Relaxed structures from a DFT study of C on Si's site next to N on Si's site in Si (Fd-3m)

They can include metastable forms, forms that only their symmetry keeps from distorting, and reference structures, such as a clean host or a free molecule. Many lattices were held, and may come from another functional. Learned potentials proposed many of the starting structures, and made any amorphous part.

A supercell with the defect (1 C, 1 N and 62 Si atoms, charge -1), relaxed in r2SCAN:
64
Lattice="10.8884 0 0 0 0 10.8885 0 -10.8885 0" pbc="T T T"
Si 8.733 -2.041 0.544
Si 5.804 -10.34 0.551
Si 6.124 -4.655 0.555
Si 3.534 -1.72 0.551
Si 0.651 -10.185 0.705
Si 3.376 -7.458 0.706
Si 8.786 -7.522 0.657
Si 0.717 -4.699 0.651
Si 4.762 -3.283 1.931
Si 7.379 -0.67 1.923
Si 4.739 -8.84 2.048
Si 7.463 -6.085 1.976
Si 10.166 -3.376 1.975
Si 2.034 -0.659 2.048
Si 10.165 -8.833 2.054
Si 2.029 -6.074 2.053
Si 3.378 -10.185 3.432
Si 8.787 -10.237 3.362
Si 0.681 -7.483 3.402
Si 6.117 -7.487 3.414
Si 8.866 -4.782 3.351
Si 3.431 -4.699 3.366
Si 0.675 -2.036 3.408
Si 6.136 -2.044 3.384
Si 7.516 -3.428 4.717
Si 7.46 -8.919 4.803
Si 2.028 -8.834 4.806
Si 4.758 -6.11 4.773
Si 10.216 -6.133 4.757
Si 2.109 -3.376 4.806
Si 4.765 -0.68 4.758
Si 10.197 -0.676 4.775
Si 8.867 -7.549 6.105
Si 0.733 -4.782 6.107
Si 6.177 -4.772 6.119
Si 8.854 -2.086 6.12
Si 6.107 -10.343 6.245
Si 0.721 -10.238 6.184
Si 3.428 -7.524 6.186
Si 3.54 -2.04 6.239
Si 10.17 -8.92 7.513
Si 7.518 -6.176 7.454
Si 2.109 -6.086 7.508
Si 10.257 -3.428 7.458
Si 4.747 -8.951 7.598
Si 5.125 -3.277 7.611
Si 7.353 -1.031 7.619
Si 2.16 -0.669 7.594
N 6.472 -2.4 8.5
Si 6.13 -7.505 8.844
Si 8.852 -4.771 8.794
Si 3.529 -4.656 8.848
Si 0.701 -2.045 8.838
Si 8.727 -10.343 8.866
Si 0.67 -7.486 8.854
Si 3.533 -10.34 9.169
Si 7.36 -3.276 9.847
Si 7.375 -8.95 10.226
Si 2.034 -8.841 10.232
Si 4.763 -6.126 10.209
Si 10.198 -6.109 10.211
Si 2.154 -3.284 10.211
Si 10.214 -0.681 10.207
C 4.461 -0.362 10.512

A supercell with the defect (1 C, 1 N and 62 Si atoms, charge -1), relaxed in HSE06:
64
Lattice="10.8884 0 0 0 0 10.8885 0 -10.8885 0" pbc="T T T"
Si 8.731 -2.04 0.543
Si 5.796 -10.339 0.553
Si 6.122 -4.655 0.554
Si 3.534 -1.714 0.551
Si 0.65 -10.185 0.706
Si 3.375 -7.458 0.708
Si 8.785 -7.524 0.656
Si 0.717 -4.698 0.65
Si 4.761 -3.281 1.929
Si 7.375 -0.669 1.922
Si 7.462 -6.085 1.974
Si 10.166 -3.375 1.973
Si 2.034 -0.658 2.049
Si 4.739 -8.838 2.051
Si 10.164 -8.833 2.054
Si 2.029 -6.073 2.053
Si 8.867 -4.783 3.349
Si 3.377 -10.185 3.433
Si 8.785 -10.238 3.362
Si 0.681 -7.484 3.402
Si 6.117 -7.485 3.415
Si 3.432 -4.698 3.365
Si 0.675 -2.035 3.408
Si 6.136 -2.045 3.385
Si 7.517 -3.429 4.714
Si 7.459 -8.92 4.803
Si 2.028 -8.834 4.807
Si 4.758 -6.109 4.774
Si 10.217 -6.134 4.756
Si 2.111 -3.375 4.806
Si 4.765 -0.68 4.757
Si 10.197 -0.676 4.774
Si 8.868 -7.55 6.104
Si 0.735 -4.783 6.106
Si 6.18 -4.773 6.119
Si 8.855 -2.09 6.119
Si 6.107 -10.344 6.245
Si 0.721 -10.24 6.185
Si 3.428 -7.526 6.187
Si 3.542 -2.038 6.241
Si 10.169 -8.92 7.514
Si 7.519 -6.179 7.453
Si 2.111 -6.085 7.508
Si 10.259 -3.429 7.456
Si 4.746 -8.953 7.601
Si 5.132 -3.276 7.613
Si 7.354 -1.037 7.618
Si 2.161 -0.669 7.597
N 6.476 -2.4 8.499
Si 6.13 -7.506 8.844
Si 8.853 -4.773 8.791
Si 3.531 -4.654 8.849
Si 0.7 -2.046 8.838
Si 8.726 -10.344 8.865
Si 0.67 -7.484 8.853
Si 3.531 -10.339 9.176
Si 7.36 -3.277 9.842
Si 7.372 -8.953 10.226
Si 2.032 -8.838 10.233
Si 4.763 -6.127 10.209
Si 10.197 -6.109 10.212
Si 2.156 -3.282 10.212
Si 10.214 -0.681 10.207
C 4.459 -0.361 10.513

A supercell with the defect (1 C, 1 N and 62 Si atoms, charge -1), relaxed in PBEsol:
64
Lattice="10.8884 0 0 0 0 10.8885 0 -10.8885 0" pbc="T T T"
Si 8.73 -2.049 0.539
Si 5.806 -10.339 0.552
Si 0.718 -4.694 0.649
Si 6.13 -4.652 0.554
Si 3.533 -1.719 0.552
Si 0.65 -10.184 0.706
Si 3.376 -7.458 0.706
Si 8.783 -7.524 0.655
Si 4.763 -3.281 1.927
Si 7.381 -0.668 1.916
Si 4.741 -8.84 2.05
Si 7.461 -6.085 1.975
Si 10.164 -3.374 1.973
Si 10.163 -8.832 2.056
Si 2.027 -6.071 2.054
Si 2.031 -0.66 2.051
Si 8.868 -4.784 3.348
Si 3.377 -10.185 3.433
Si 8.785 -10.239 3.36
Si 0.682 -7.483 3.401
Si 6.119 -7.487 3.418
Si 3.433 -4.694 3.363
Si 0.672 -2.039 3.411
Si 6.138 -2.042 3.383
Si 7.517 -3.429 4.714
Si 7.457 -8.925 4.805
Si 2.027 -8.833 4.808
Si 4.754 -6.107 4.774
Si 10.215 -6.133 4.759
Si 2.112 -3.374 4.808
Si 4.766 -0.681 4.757
Si 10.196 -0.673 4.775
Si 8.87 -7.555 6.102
Si 0.737 -4.784 6.106
Si 6.177 -4.772 6.118
Si 8.854 -2.087 6.12
Si 6.108 -10.347 6.25
Si 0.723 -10.241 6.186
Si 3.429 -7.526 6.188
Si 3.546 -2.046 6.242
Si 10.167 -8.925 7.516
Si 7.52 -6.179 7.451
Si 2.112 -6.086 7.51
Si 10.26 -3.429 7.457
Si 4.744 -8.953 7.599
Si 5.128 -3.276 7.612
Si 7.352 -1.034 7.621
Si 2.167 -0.667 7.592
N 6.464 -2.394 8.508
Si 6.13 -7.504 8.843
Si 8.852 -4.771 8.792
Si 3.531 -4.653 8.844
Si 0.703 -2.043 8.836
Si 8.722 -10.347 8.865
Si 0.666 -7.485 8.852
Si 3.531 -10.338 9.167
Si 7.36 -3.276 9.844
Si 7.374 -8.952 10.228
Si 2.032 -8.84 10.231
Si 4.764 -6.126 10.21
Si 10.196 -6.106 10.215
Si 2.158 -3.282 10.212
Si 10.215 -0.682 10.207
C 4.455 -0.354 10.517

A supercell with the defect (1 C, 1 N and 62 Si atoms, charge -1), relaxed in RPBE:
64
Lattice="10.8884 0 0 0 0 10.8885 0 -10.8885 0" pbc="T T T"
Si 8.733 -2.046 0.544
Si 5.809 -10.34 0.551
Si 0.718 -4.696 0.649
Si 6.128 -4.655 0.557
Si 3.534 -1.725 0.551
Si 0.651 -10.186 0.705
Si 3.377 -7.458 0.706
Si 8.785 -7.524 0.655
Si 4.762 -3.285 1.929
Si 7.381 -0.669 1.92
Si 4.743 -8.84 2.048
Si 7.462 -6.086 1.976
Si 10.166 -3.374 1.974
Si 2.034 -0.662 2.049
Si 10.165 -8.833 2.055
Si 2.029 -6.073 2.054
Si 8.867 -4.783 3.349
Si 3.378 -10.186 3.431
Si 8.786 -10.238 3.362
Si 0.682 -7.483 3.401
Si 6.119 -7.486 3.416
Si 3.433 -4.696 3.365
Si 0.673 -2.038 3.41
Si 6.137 -2.043 3.383
Si 7.516 -3.429 4.716
Si 7.457 -8.921 4.804
Si 2.028 -8.834 4.807
Si 4.756 -6.109 4.774
Si 10.215 -6.133 4.758
Si 2.11 -3.374 4.806
Si 4.766 -0.681 4.757
Si 10.196 -0.673 4.775
Si 8.869 -7.551 6.104
Si 0.735 -4.783 6.106
Si 6.175 -4.771 6.119
Si 8.854 -2.085 6.12
Si 6.109 -10.342 6.245
Si 0.721 -10.24 6.185
Si 3.429 -7.525 6.186
Si 3.54 -2.043 6.238
Si 10.169 -8.922 7.515
Si 7.518 -6.177 7.453
Si 2.109 -6.087 7.51
Si 10.258 -3.429 7.458
Si 4.745 -8.952 7.597
Si 5.118 -3.277 7.611
Si 7.354 -1.025 7.619
Si 2.163 -0.667 7.591
N 6.454 -2.384 8.517
Si 6.13 -7.505 8.843
Si 8.852 -4.771 8.795
Si 3.528 -4.656 8.845
Si 0.702 -2.044 8.836
Si 8.727 -10.342 8.864
Si 0.668 -7.485 8.852
Si 3.532 -10.339 9.164
Si 7.361 -3.277 9.853
Si 7.376 -8.951 10.228
Si 2.034 -8.84 10.229
Si 4.764 -6.126 10.209
Si 10.197 -6.108 10.215
Si 2.156 -3.285 10.212
Si 10.215 -0.682 10.207
C 4.466 -0.367 10.506
